Relaxed structures from a DFT study of Al on Hf's site in a stack of monoclinic HfO2(001) between TaN(001) electrodes

They can include metastable forms and reference structures, such as a clean host or a free molecule. Learned potentials proposed many of the starting structures, and made any amorphous part.

A periodic cell (AlHf59N65O120Ta65, net moment 1 μB), relaxed in HSE06:
310
Lattice="11.465 0 0 0.1213 11.555 0 -0.4724 -0.1275 27.6599" pbc="T T T"
N 3.769 3.626 0.01
Ta 7.702 6.671 0.042
Ta 5.369 8.215 0.042
N 7.351 8.896 0.015
Ta 6.777 11.32 0.024
Ta 11.227 0.156 0.145
Ta 8.795 2.415 0.056
Ta 1.721 3.109 0.148
Ta 5.84 3.837 0.095
Ta 10.304 4.707 0.145
Ta 9.422 9.137 0.115
Ta 2.783 10.171 0.082
N 9.173 11.472 0.093
N 8.111 4.448 0.192
N 0.962 5.239 0.205
Ta 0.828 7.563 0.175
Ta 3.026 5.875 0.277
N 3.063 8.031 0.263
Ta 6.186 1.663 1.995
Ta 5.806 6.416 2.035
Ta 9.965 7.3 2.034
Ta 2.109 0.711 2.135
Ta 10.666 2.71 2.078
Ta 0.265 9.858 2.14
Ta 4.575 10.713 2.076
Ta 9.24 0.016 2.173
N 8.406 2.031 2.172
N 1.449 3.042 2.241
Ta 3.577 3.769 2.207
N 5.982 3.982 2.2
N 10.339 4.997 2.243
N 7.954 6.641 2.18
N 5.094 8.532 2.191
N 2.449 10.024 2.249
N 6.889 11.087 2.157
N 11.36 0.575 2.255
N 4.066 1.452 2.273
Ta 1.13 5.303 2.347
N 3.884 5.874 2.258
N 0.594 7.605 2.339
Ta 2.734 7.723 2.302
Ta 7.334 8.857 2.263
N 9.521 9.452 2.31
Ta 8.205 4.217 2.35
N 1.964 0.964 4.312
N 6.329 1.835 4.262
N 10.864 2.574 4.326
N 3.916 3.549 4.329
Ta 10.097 4.533 4.32
N 8.048 5.011 4.285
N 5.609 6.245 4.349
Ta 7.773 7.019 4.306
N 9.978 7.299 4.337
Ta 5.356 8.419 4.345
N 7.452 9.254 4.319
N 0.44 9.745 4.326
N 4.638 10.499 4.26
N 8.787 0.021 4.361
Ta 11.112 0.423 4.43
Ta 8.526 2.173 4.375
Ta 1.712 3.301 4.378
Ta 6.194 3.947 4.353
N 0.597 5.152 4.371
Ta 3.384 5.815 4.383
N 3.012 8.037 4.409
Ta 2.522 10.359 4.404
Ta 4.237 1.199 4.468
Ta 0.726 7.33 4.503
Ta 9.718 9.566 4.457
Ta 6.682 11.246 4.475
Ta 8.166 4.305 6.269
N 10.338 4.631 6.428
Ta 1.031 5.181 6.438
N 7.996 6.656 6.443
Ta 7.28 8.772 6.366
N 0.266 0.64 6.478
Ta 2.342 0.796 6.493
Ta 6.301 1.616 6.54
Ta 10.58 2.415 6.535
N 1.475 3.032 6.474
Ta 3.591 3.851 6.484
N 5.994 4.046 6.502
N 3.793 5.991 6.535
Ta 2.679 7.793 6.509
N 0.553 7.992 6.528
N 5 8.441 6.501
N 9.47 9.272 6.541
Ta 0.103 10.053 6.47
N 2.455 10.113 6.5
Ta 4.76 10.597 6.496
Ta 8.972 0.001 6.581
N 4.198 1.877 6.553
N 8.373 2.212 6.629
Ta 5.809 6.348 6.627
Ta 10.112 6.914 6.563
N 7.009 10.975 6.557
Ta 11.212 0.517 8.524
Ta 4.347 0.904 8.537
N 8.151 4.431 8.485
Ta 10.184 4.936 8.508
Ta 3.017 5.823 8.518
Ta 0.614 7.197 8.524
Ta 1.939 3.165 8.557
N 3.89 3.806 8.609
Ta 6.041 4.229 8.611
Ta 7.711 6.584 8.631
Ta 5.438 8.343 8.572
N 7.404 8.832 8.564
Ta 9.608 9.523 8.594
N 0.162 9.813 8.629
N 4.709 10.343 8.626
Ta 2.18 10.367 8.565
Ta 6.877 11.065 8.641
N 2.101 1.001 8.658
Ta 8.478 1.914 8.702
N 2.636 8.093 8.725
N 6.323 1.736 8.821
N 10.506 2.698 8.759
N 0.936 5.047 8.761
N 9.902 7.087 8.793
N 5.46 6.223 8.907
N 9.081 11.503 8.911
O 0.043 1.227 10.622
O 10.051 4.96 10.571
O 5.156 8.23 10.615
O 9.471 8.962 10.626
O 1.799 10.174 10.619
O 4.26 0.116 10.678
O 2.443 3.035 10.663
O 6.348 4.198 10.724
O 3.195 6.145 10.685
O 0.458 7.378 10.697
O 6.906 10.688 10.661
O 7.723 6.67 10.843
Hf 2.311 8.128 10.797
Hf 10.516 3.032 10.977
Hf 5.74 6.195 11.117
Hf 9.856 6.908 11.207
Hf 3.44 1.596 11.595
Hf 5.124 10.017 11.595
Hf 7.197 2.608 11.71
Hf 8.451 10.129 11.835
Hf 2.53 4.657 11.91
Hf 0.565 11.312 11.869
O 5.255 2.17 12.209
O 0.561 4.274 12.216
O 10.016 11.258 12.199
O 3.388 9.02 12.295
O 9.194 2.803 12.617
O 2.193 0.462 12.744
O 4.481 5.01 12.708
O 6.746 9.637 12.934
O 7.587 0.62 13.012
O 9.819 5.591 13.117
O 5.707 7.154 13.052
O 0.857 9.688 13.145
O 3.006 2.949 13.218
O 9.073 8.419 13.169
O 2.199 6.021 13.449
O 4.643 10.898 13.434
O -0.032 1.208 13.524
O 6.936 3.671 13.458
Hf 0.215 5.466 13.938
Hf 9.436 0.947 13.958
Hf 4.943 3.283 14.025
Hf 2.75 10.088 13.98
Hf 7.234 7.901 14.119
Hf 8.673 4.311 14.344
Hf 4.083 6.514 14.304
Hf 10.887 8.831 14.335
Hf 6.393 11.265 14.446
Hf 1.636 1.901 14.454
O 9.922 10.63 14.714
O 0.79 3.727 14.849
O 7.752 6.081 14.8
O 3.279 8.35 14.816
O 5.455 1.531 14.897
O 9.508 2.555 15.335
O 4.979 4.899 15.343
O 0.322 7.168 15.259
O 2.592 0.227 15.358
O 7.252 9.524 15.41
O 1.22 9.676 15.633
O 7.957 0.501 15.69
O 3.438 2.806 15.743
O 10.296 5.062 15.66
O 5.764 7.43 15.684
O 2.968 6.185 16.121
O 9.775 8.483 16.1
O 0.662 1.609 16.25
O 7.549 3.915 16.181
O 5.266 10.859 16.178
Hf 6.626 5.709 16.622
Hf 2.079 8.006 16.566
Hf 8.961 10.354 16.603
Hf 4.305 1.142 16.673
Hf 11.183 3.397 16.659
Hf 10.33 6.722 16.985
Hf 1.29 11.315 16.988
Hf 8.032 2.131 17.079
Hf 3.431 4.447 17.065
Hf 5.792 9.076 17.052
O 10.744 11.058 17.253
O 8.342 6.399 17.427
O 3.79 8.71 17.43
O 6.045 1.728 17.541
O 1.453 4.084 17.486
O 0.746 7.027 17.907
O 7.67 9.371 17.948
O 2.989 0.113 17.987
O 9.944 2.33 18.04
O 5.332 4.72 18.008
O 1.532 9.483 18.207
O 8.476 0.246 18.312
O 10.63 4.827 18.273
O 6.101 7.169 18.324
O 3.765 2.563 18.382
Al 10.343 0.379 18.837
O 3.067 5.525 18.844
O 9.969 7.747 18.798
O 5.422 10.169 18.825
O 0.676 0.799 18.868
O 7.649 3.189 18.877
Hf 3.426 9.804 19.195
Hf 5.634 2.864 19.34
Hf 1.04 5.205 19.263
Hf 7.987 7.425 19.252
Hf 0.202 8.547 19.578
Hf 7.194 10.883 19.61
Hf 2.359 1.595 19.681
Hf 9.406 3.777 19.709
Hf 4.805 6.149 19.699
O 10.577 10.317 19.787
O 8.482 5.635 20.112
O 3.971 7.999 20.071
O 6.176 1.138 20.205
O 1.541 3.446 20.182
O 1.138 6.866 20.518
O 7.962 9.137 20.469
O 3.347 -0.064 20.564
O 5.705 4.505 20.666
O 1.957 9.398 20.742
O 10.242 2.203 20.783
O 10.983 4.781 20.876
O 8.522 0.099 21.008
O 6.529 7.015 21.001
O 4.216 2.494 21.099
O 10.631 8.183 21.431
O 6.041 10.554 21.431
O 1.463 1.334 21.527
O 3.616 5.785 21.487
O 8.208 3.46 21.63
Hf 9.697 9.988 21.69
Hf 2.747 7.65 21.756
Hf 0.373 3.075 21.913
Hf 7.399 5.278 21.902
Hf 5.123 0.835 22.022
Hf 6.456 8.782 22.126
Hf 2.123 11.012 22.121
O 0.054 10.79 22.229
Hf 8.736 1.602 22.287
Hf 10.855 6.356 22.381
Hf 4.203 4.151 22.502
O 4.524 8.185 22.739
O 8.309 9.011 22.948
O 8.908 6.047 22.984
O 6.816 1.378 23.118
O 2.25 3.424 23.107
O 1.504 6.725 23.193
O 2.29 9.139 23.249
O 3.988 11.196 23.171
O 0 4.569 23.331
O 5.904 5.073 23.291
O 10.467 2.044 23.427
O 9.225 11.332 23.496
O 4.529 2.256 23.745
O 1.59 0.495 24.042
Hf -0.365 -0.065 24.146
O 6.158 9.514 24.052
O 10.82 7.173 24.257
O 3.566 5.105 24.387
Hf 4.124 9.399 24.378
Hf 1.559 5.056 24.545
Hf 7.958 10.154 24.642
Hf 2.699 1.957 24.699
Hf 1.107 8.293 24.746
O -0.226 9.676 24.72
Hf 6.119 1.878 25.208
Hf 5.308 5.825 25.323
Hf 9.233 6.69 25.369
Hf 10.194 2.74 25.535
O 6.625 -0.107 25.625
O 8.211 2.292 25.582
O 1.217 3.177 25.562
O 7.245 6.374 25.566
O 4.63 7.801 25.57
O 5.713 3.825 25.745
O 9.904 4.759 25.689
O 8.835 8.773 25.686
O 2.499 9.539 25.688
O 10.608 0.687 25.856
O 1.422 6.573 25.93
N 6.08 1.725 27.475
N 5.028 5.897 27.508
N 9.527 6.858 27.498
N 4.365 10.524 27.523
N 1.55 0.799 27.631
Ta 3.818 1.253 27.632
N 10.539 2.498 27.603
N -0.135 9.56 27.594

A periodic cell (AlHf59N65O120Ta65), relaxed in HSE06:
310
Lattice="11.465 0 0 0.1213 11.555 0 -0.4724 -0.1275 27.6599" pbc="T T T"
N 3.772 3.633 0.017
Ta 7.717 6.679 0.035
Ta 5.371 8.216 0.042
N 7.356 8.902 0.015
Ta 6.78 11.328 0.023
Ta 11.222 0.167 0.142
Ta 8.802 2.417 0.058
Ta 1.718 3.108 0.142
Ta 5.848 3.843 0.092
Ta 10.312 4.719 0.143
Ta 9.435 9.14 0.103
Ta 2.787 10.184 0.079
N 9.175 11.488 0.095
N 8.119 4.454 0.189
N 0.965 5.245 0.202
Ta 0.821 7.573 0.171
Ta 3.022 5.881 0.271
N 3.057 8.034 0.264
Ta 6.19 1.676 1.996
Ta 5.812 6.422 2.029
Ta 9.964 7.311 2.027
Ta 2.117 0.718 2.134
Ta 10.672 2.722 2.076
Ta 0.266 9.871 2.139
Ta 4.577 10.72 2.077
Ta 9.243 0.022 2.178
N 8.41 2.041 2.174
N 1.455 3.055 2.237
Ta 3.578 3.782 2.213
N 5.991 3.994 2.199
N 10.344 5.011 2.243
N 7.958 6.654 2.172
N 5.093 8.54 2.19
N 2.451 10.033 2.247
N 6.89 11.099 2.157
N 11.364 0.589 2.251
N 4.073 1.461 2.272
Ta 8.216 4.225 2.347
Ta 1.13 5.311 2.343
N 3.888 5.88 2.252
N 0.6 7.619 2.325
Ta 2.741 7.728 2.307
Ta 7.329 8.865 2.262
N 9.519 9.462 2.299
N 1.968 0.978 4.31
N 6.333 1.849 4.26
N 10.877 2.587 4.328
N 3.929 3.565 4.323
Ta 10.108 4.543 4.326
N 8.06 5.019 4.28
N 5.609 6.255 4.345
Ta 7.774 7.028 4.298
N 9.98 7.334 4.307
Ta 5.361 8.43 4.344
N 7.461 9.264 4.315
N 0.446 9.757 4.322
N 4.649 10.516 4.259
N 8.793 0.035 4.361
Ta 11.12 0.438 4.428
Ta 8.531 2.18 4.378
Ta 1.717 3.3 4.38
Ta 6.203 3.96 4.354
N 0.616 5.168 4.365
Ta 3.389 5.829 4.382
N 3.025 8.054 4.409
Ta 2.529 10.368 4.406
Ta 4.242 1.212 4.468
Ta 0.738 7.354 4.492
Ta 9.721 9.576 4.456
Ta 6.692 11.261 4.483
Ta 8.171 4.322 6.273
N 10.346 4.634 6.436
Ta 1.034 5.185 6.433
N 8.001 6.67 6.431
Ta 7.289 8.781 6.361
N 0.265 0.654 6.482
Ta 2.345 0.804 6.491
Ta 6.304 1.621 6.536
Ta 10.579 2.43 6.545
N 1.489 3.037 6.482
Ta 3.596 3.865 6.469
N 5.999 4.055 6.503
N 3.799 6.003 6.537
Ta 10.117 6.901 6.521
Ta 2.679 7.801 6.505
N 0.547 7.999 6.519
N 5.012 8.447 6.504
N 9.475 9.291 6.535
Ta 0.104 10.063 6.465
N 2.459 10.119 6.506
Ta 4.768 10.603 6.498
Ta 8.977 0.011 6.583
N 4.2 1.887 6.552
N 8.374 2.229 6.643
Ta 5.818 6.355 6.629
N 7.016 10.983 6.564
Ta 11.208 0.529 8.533
Ta 4.352 0.907 8.537
N 8.148 4.452 8.491
Ta 10.168 4.964 8.523
Ta 3.024 5.825 8.525
Ta 0.611 7.198 8.505
Ta 1.937 3.188 8.561
N 3.892 3.81 8.593
Ta 6.05 4.245 8.619
Ta 7.727 6.609 8.647
Ta 5.441 8.345 8.579
N 7.403 8.838 8.561
Ta 9.619 9.49 8.599
N 0.162 9.828 8.619
N 4.713 10.348 8.624
Ta 2.178 10.373 8.574
Ta 6.886 11.061 8.649
N 2.108 1.007 8.657
Ta 8.483 1.91 8.713
N 0.941 5.061 8.746
N 9.908 7.147 8.662
N 2.621 8.094 8.73
N 6.329 1.726 8.812
N 10.489 2.719 8.77
N 5.461 6.227 8.913
N 9.091 11.497 8.912
O 0.047 1.262 10.632
O 10.079 5.016 10.572
O 0.441 7.389 10.628
O 5.154 8.231 10.614
O 9.496 8.934 10.633
O 1.791 10.182 10.611
O 4.263 0.126 10.673
O 2.434 3.052 10.656
O 6.333 4.185 10.711
O 3.151 6.143 10.685
O 6.91 10.668 10.657
O 7.712 6.674 10.833
Hf 2.285 8.128 10.811
Hf 10.514 3.079 11.01
Hf 5.768 6.197 11.127
Hf 9.953 6.938 11.434
Hf 3.416 1.598 11.59
Hf 5.114 10.019 11.601
Hf 7.185 2.579 11.724
Hf 8.451 10.092 11.835
Hf 2.516 4.664 11.937
Hf 0.542 11.325 11.874
O 5.232 2.168 12.204
O 0.539 4.273 12.218
O 9.987 11.271 12.156
O 3.377 9.022 12.29
O 9.182 2.77 12.61
O 2.18 0.466 12.737
O 4.476 5.001 12.711
O 6.732 9.633 12.936
O 7.554 0.631 13
O 9.735 5.492 13.114
O 5.695 7.146 13.053
O 9.026 8.359 13.123
O 0.85 9.707 13.143
O 2.99 2.942 13.216
O 4.629 10.898 13.431
O -0.05 1.174 13.539
O 6.918 3.651 13.457
O 2.201 5.993 13.482
Hf 0.156 5.528 13.924
Hf 9.414 0.911 13.952
Hf 4.924 3.272 14.026
Hf 2.738 10.085 13.985
Hf 7.217 7.879 14.124
Hf 4.073 6.499 14.316
Hf 10.909 8.732 14.272
Hf 8.646 4.273 14.365
Hf 6.381 11.254 14.442
Hf 1.614 1.907 14.459
O 9.842 10.561 14.633
O 7.724 6.056 14.811
O 3.276 8.34 14.813
O 5.446 1.522 14.899
O 0.771 3.714 14.85
O 9.493 2.527 15.341
O 0.355 7.148 15.323
O 2.586 0.224 15.356
O 4.971 4.879 15.352
O 7.224 9.505 15.406
O 1.239 9.663 15.628
O 7.95 0.476 15.682
O 3.427 2.797 15.746
O 10.278 5.063 15.656
O 5.749 7.412 15.693
O 9.744 8.427 16.044
O 2.981 6.181 16.145
O 7.53 3.89 16.201
O 5.253 10.848 16.175
O 0.655 1.596 16.258
Hf 11.183 3.391 16.643
Hf 6.619 5.694 16.628
Hf 2.071 7.993 16.568
Hf 8.96 10.303 16.553
Hf 4.299 1.132 16.671
Hf 10.327 6.71 16.99
Hf 5.783 9.064 17.047
Hf 1.291 11.297 16.971
Hf 8.032 2.103 17.081
Hf 3.425 4.435 17.069
O 10.735 11.03 17.21
O 8.337 6.379 17.436
O 3.786 8.704 17.436
O 6.04 1.708 17.549
O 1.448 4.078 17.49
O 0.744 7.02 17.939
O 7.667 9.35 17.935
O 2.982 0.101 17.985
O 9.94 2.313 18.043
O 5.324 4.705 18.02
O 1.524 9.474 18.206
O 8.475 0.225 18.298
O 10.625 4.816 18.273
O 6.093 7.156 18.328
O 3.757 2.55 18.387
Al 10.332 0.349 18.794
O 9.96 7.755 18.786
O 5.421 10.162 18.823
O 0.662 0.776 18.859
O 7.646 3.172 18.885
O 3.062 5.513 18.856
Hf 7.981 7.422 19.244
Hf 3.423 9.797 19.189
Hf 5.629 2.856 19.34
Hf 1.035 5.199 19.262
Hf 0.2 8.537 19.574
Hf 7.192 10.879 19.596
Hf 2.339 1.58 19.667
Hf 9.402 3.77 19.702
Hf 4.803 6.139 19.699
O 10.572 10.309 19.774
O 8.485 5.631 20.116
O 3.969 7.991 20.073
O 6.175 1.129 20.207
O 1.534 3.434 20.18
O 1.123 6.855 20.543
O 7.958 9.138 20.463
O 3.341 -0.066 20.561
O 5.704 4.501 20.675
O 1.955 9.391 20.74
O 10.238 2.218 20.802
O 10.982 4.779 20.875
O 8.518 0.101 21.003
O 6.531 7.013 21.002
O 4.224 2.491 21.107
O 10.618 8.181 21.425
O 6.034 10.549 21.427
O 1.455 1.327 21.523
O 3.615 5.78 21.494
O 8.196 3.456 21.639
Hf 9.692 9.988 21.676
Hf 2.749 7.646 21.753
Hf 0.371 3.072 21.907
Hf 7.407 5.28 21.902
Hf 5.125 0.83 22.018
Hf 6.455 8.78 22.119
Hf 2.12 11.008 22.114
O 0.05 10.781 22.229
Hf 8.735 1.602 22.283
Hf 10.875 6.357 22.365
Hf 4.214 4.148 22.496
O 4.525 8.18 22.742
O 8.306 9.01 22.943
O 8.918 6.045 22.995
O 6.815 1.371 23.124
O 2.256 3.419 23.111
O 1.509 6.722 23.197
O 2.291 9.137 23.247
O 3.983 11.198 23.172
O 0.005 4.567 23.331
O 5.909 5.079 23.295
O 10.464 2.042 23.435
O 9.225 11.329 23.494
O 4.534 2.257 23.751
O 1.586 0.494 24.038
O 6.156 9.52 24.048
Hf -0.366 -0.07 24.142
O 10.828 7.183 24.246
O 3.569 5.105 24.389
Hf 4.126 9.4 24.371
Hf 1.563 5.053 24.54
Hf 7.956 10.154 24.634
Hf 2.7 1.956 24.687
Hf 1.113 8.293 24.743
O -0.218 9.679 24.736
Hf 6.122 1.88 25.202
Hf 5.309 5.827 25.311
Hf 9.233 6.688 25.332
Hf 10.198 2.743 25.521
O 6.629 -0.104 25.629
O 8.215 2.297 25.585
O 1.218 3.176 25.563
O 7.245 6.381 25.564
O 4.636 7.803 25.572
O 5.719 3.829 25.746
O 9.905 4.761 25.687
O 8.836 8.771 25.676
O 2.506 9.541 25.689
O 10.611 0.694 25.854
O 1.424 6.573 25.929
N 6.083 1.731 27.475
N 5.04 5.903 27.504
N 9.537 6.863 27.475
N 4.367 10.536 27.525
N 1.555 0.799 27.629
Ta 3.821 1.263 27.632
N 10.54 2.507 27.597
N -0.137 9.571 27.594

A periodic cell (AlHf59N65O120Ta65, net moment 1 μB), relaxed in HSE06:
310
Lattice="11.465 0 0 0.1213 11.555 0 -0.4724 -0.1275 27.6599" pbc="T T T"
N 3.78 3.616 0.008
Ta 5.359 8.22 0.043
N 7.35 8.909 0.004
Ta 6.749 11.309 0.023
Ta 11.242 0.152 0.13
Ta 8.787 2.391 0.054
Ta 1.739 3.104 0.137
Ta 5.844 3.837 0.102
Ta 10.303 4.671 0.14
Ta 7.683 6.677 0.057
Ta 0.848 7.553 0.145
Ta 9.433 9.156 0.125
Ta 2.746 10.153 0.07
N 9.172 11.475 0.092
N 8.111 4.438 0.192
N 0.965 5.226 0.185
Ta 3.039 5.866 0.273
N 3.069 8.023 0.256
Ta 6.178 1.656 1.992
Ta 5.802 6.412 2.042
Ta 9.959 7.306 2.039
Ta 2.103 0.7 2.126
Ta 10.664 2.684 2.069
Ta 0.272 9.836 2.097
Ta 4.563 10.706 2.061
Ta 9.236 0.027 2.171
N 8.396 2.029 2.173
N 1.448 3.029 2.232
Ta 3.575 3.759 2.202
N 5.979 3.98 2.203
N 10.333 4.973 2.24
N 7.953 6.632 2.186
N 5.097 8.529 2.187
N 2.445 10.007 2.242
N 6.875 11.082 2.154
N 11.359 0.545 2.256
N 4.062 1.445 2.269
Ta 1.125 5.292 2.336
N 3.88 5.866 2.256
N 0.582 7.584 2.321
Ta 2.721 7.714 2.293
Ta 7.345 8.859 2.257
N 9.522 9.464 2.321
Ta 8.204 4.207 2.352
N 4.625 10.5 4.248
N 1.958 0.958 4.304
N 6.325 1.832 4.258
N 10.869 2.577 4.318
N 3.911 3.545 4.324
Ta 10.092 4.535 4.324
N 8.041 5.008 4.285
N 5.602 6.245 4.347
Ta 7.769 7.018 4.305
N 9.972 7.294 4.331
Ta 5.346 8.419 4.344
N 7.441 9.251 4.314
N 0.425 9.746 4.301
N 8.781 0.017 4.357
Ta 11.111 0.419 4.436
Ta 8.526 2.169 4.379
Ta 1.704 3.293 4.377
Ta 6.189 3.942 4.354
N 0.595 5.148 4.364
Ta 3.377 5.81 4.38
N 3.001 8.031 4.403
Ta 2.507 10.352 4.402
Ta 4.23 1.199 4.467
Ta 0.723 7.325 4.497
Ta 9.716 9.573 4.455
Ta 6.671 11.244 4.474
Ta 8.16 4.302 6.271
N 10.332 4.628 6.429
Ta 1.026 5.179 6.436
N 7.991 6.657 6.439
Ta 7.271 8.774 6.364
N 0.259 0.644 6.486
Ta 2.339 0.795 6.486
Ta 6.293 1.61 6.535
Ta 10.574 2.419 6.531
N 1.47 3.03 6.475
Ta 3.584 3.852 6.479
N 5.987 4.047 6.502
N 3.787 5.992 6.533
Ta 2.673 7.793 6.507
N 0.546 7.989 6.524
N 4.991 8.438 6.5
N 9.466 9.271 6.537
Ta 0.105 10.049 6.468
N 2.448 10.111 6.5
Ta 4.754 10.593 6.491
Ta 8.966 -0.003 6.582
N 4.192 1.877 6.554
N 8.364 2.209 6.632
Ta 5.804 6.349 6.622
Ta 10.107 6.908 6.553
N 7.004 10.976 6.56
Ta 11.199 0.512 8.529
Ta 4.344 0.898 8.535
N 8.143 4.435 8.483
Ta 10.171 4.941 8.51
Ta 3.014 5.825 8.522
Ta 0.609 7.195 8.524
N 2.101 0.996 8.65
Ta 1.935 3.17 8.557
N 3.885 3.81 8.602
Ta 6.036 4.238 8.618
Ta 7.71 6.591 8.628
Ta 5.429 8.346 8.575
N 7.396 8.829 8.56
Ta 9.604 9.51 8.596
N 0.152 9.809 8.628
N 4.707 10.345 8.617
Ta 2.16 10.362 8.57
Ta 6.874 11.057 8.648
Ta 8.476 1.908 8.704
N 2.622 8.095 8.731
N 6.32 1.727 8.811
N 10.496 2.699 8.756
N 0.932 5.048 8.755
N 9.898 7.1 8.765
N 5.457 6.228 8.91
N 9.078 11.498 8.913
O 0.05 1.235 10.626
O 10.047 4.976 10.565
O 5.143 8.231 10.618
O 9.462 8.957 10.623
O 1.786 10.179 10.619
O 4.255 0.112 10.686
O 2.446 3.032 10.66
O 6.33 4.199 10.71
O 3.178 6.143 10.681
O 0.447 7.381 10.692
O 6.894 10.662 10.655
O 7.72 6.669 10.836
Hf 2.302 8.134 10.815
Hf 10.525 3.049 10.984
Hf 5.74 6.196 11.135
Hf 9.853 6.914 11.256
Hf 3.43 1.593 11.61
Hf 5.113 10.015 11.626
Hf 7.194 2.588 11.718
Hf 8.448 10.133 11.837
Hf 2.526 4.656 11.918
Hf 0.558 11.325 11.897
O 5.238 2.188 12.2
O 0.555 4.285 12.204
O 10.008 11.274 12.178
O 3.373 9.028 12.306
O 9.195 2.812 12.593
O 4.481 5.027 12.705
O 2.194 0.461 12.768
O 7.562 0.651 12.953
O 6.754 9.657 12.953
O 9.821 5.609 13.107
O 5.718 7.17 13.059
O 2.993 2.951 13.225
O 9.072 8.412 13.15
O 0.851 9.701 13.164
O 6.933 3.68 13.44
O 2.2 6.029 13.448
O 4.637 10.893 13.455
O -0.027 1.192 13.558
Hf 9.416 0.96 13.944
Hf 0.216 5.483 13.947
Hf 4.936 3.291 14.026
Hf 2.733 10.118 14.021
Hf 7.239 7.923 14.144
Hf 8.664 4.318 14.344
Hf 4.084 6.533 14.312
Hf 10.871 8.852 14.362
Hf 1.635 1.899 14.503
Hf 6.397 11.284 14.461
O 9.887 10.632 14.689
O 0.782 3.733 14.836
O 7.758 6.1 14.798
O 3.29 8.371 14.826
O 5.42 1.533 14.878
O 9.523 2.585 15.289
O 4.974 4.909 15.343
O 0.336 7.184 15.259
O 2.584 0.241 15.398
O 7.237 9.542 15.438
O 7.972 0.555 15.582
O 3.42 2.825 15.74
O 10.292 5.094 15.654
O 5.772 7.439 15.701
O 1.229 9.699 15.666
O 7.53 3.93 16.142
O 2.98 6.207 16.122
O 9.741 8.468 16.088
O 5.287 10.886 16.213
O 0.666 1.636 16.339
Hf 6.642 5.71 16.62
Hf 2.1 8.037 16.572
Hf 8.965 10.411 16.638
Hf 4.266 1.147 16.672
Hf 11.17 3.438 16.657
Hf 10.337 6.743 16.982
Hf 8.027 2.121 17.062
Hf 3.45 4.463 17.056
Hf 5.831 9.086 17.074
Hf 1.151 11.32 17.113
O 10.725 10.935 17.251
O 8.353 6.385 17.442
O 3.825 8.732 17.446
O 5.98 1.849 17.494
O 1.469 4.115 17.476
O 0.772 7.04 17.896
O 9.841 2.557 17.951
O 5.346 4.741 18.018
O 7.722 9.286 18.003
O 2.997 0.144 18.059
O 8.119 0.253 18.102
O 1.57 9.461 18.238
O 10.68 4.895 18.295
O 6.11 7.177 18.343
O 3.754 2.609 18.385
O 3.095 5.55 18.837
O 9.997 7.704 18.828
O 7.633 3.215 18.887
O 5.474 10.167 18.867
O 0.75 0.672 19.139
Hf 1.082 5.206 19.246
Hf 8.009 7.437 19.249
Hf 3.46 9.819 19.194
Hf 5.665 2.865 19.312
Hf 9.432 3.774 19.638
Hf 0.251 8.478 19.57
Hf 7.271 10.875 19.595
Hf 2.493 1.615 19.724
Hf 4.828 6.157 19.693
O 10.628 10.139 19.896
O 8.503 5.614 20.1
O 3.996 8.013 20.093
Al 10.805 0.34 20.213
O 6.262 1.146 20.234
O 1.593 3.455 20.19
O 1.213 6.85 20.505
O 8.049 9.133 20.55
O 3.451 -0.076 20.633
O 10.403 2.099 20.724
O 5.714 4.498 20.677
O 1.971 9.431 20.764
O 8.813 0.109 20.891
O 11.006 4.738 20.898
O 6.56 7.01 21.015
O 4.236 2.477 21.072
O 3.641 5.791 21.499
O 10.704 8.094 21.504
O 6.147 10.576 21.499
O 1.628 1.396 21.602
O 8.306 3.424 21.58
Hf 2.761 7.648 21.753
Hf 9.708 9.798 21.82
Hf 0.473 3.109 21.924
Hf 7.414 5.239 21.862
O -0.046 11.227 21.925
Hf 5.144 0.825 22.012
Hf 2.188 11.025 22.128
Hf 6.45 8.763 22.16
Hf 8.7 1.573 22.274
Hf 10.811 6.264 22.422
Hf 4.237 4.16 22.496
O 4.527 8.186 22.767
O 8.898 5.982 22.984
O 8.282 8.896 23.037
O 6.832 1.409 23.109
O 2.285 3.452 23.113
O 1.507 6.744 23.216
O 2.306 9.152 23.233
O 3.993 11.212 23.215
O 5.935 5.049 23.289
O 10.416 2.035 23.409
O 0.038 4.539 23.37
O 9.128 11.308 23.466
O 4.539 2.249 23.737
Hf 11.044 0.018 24.03
O 1.551 0.455 24.036
O 11.141 9.627 23.981
O 6.136 9.499 24.092
O 10.803 7.099 24.3
O 3.588 5.135 24.378
Hf 4.095 9.386 24.413
Hf 1.594 5.073 24.584
Hf 1.02 8.306 24.649
Hf 2.705 1.922 24.673
Hf 7.932 10.131 24.685
Hf 6.113 1.882 25.218
Hf 5.315 5.825 25.332
Hf 9.229 6.678 25.438
O 1.249 3.154 25.549
O 6.609 -0.105 25.626
O 8.204 2.264 25.586
Hf 10.179 2.721 25.557
O 7.239 6.399 25.576
O 4.595 7.803 25.588
O 5.712 3.828 25.746
O 9.879 4.729 25.686
O 8.92 8.799 25.703
O 2.368 9.541 25.658
O 10.615 0.595 25.799
O 1.41 6.619 25.916
N 6.069 1.72 27.474
N 5.022 5.894 27.513
N 9.512 6.837 27.539
N -0.11 9.535 27.509
N 4.338 10.498 27.492
N 1.542 0.8 27.62
Ta 3.806 1.24 27.625
N 10.544 2.437 27.6
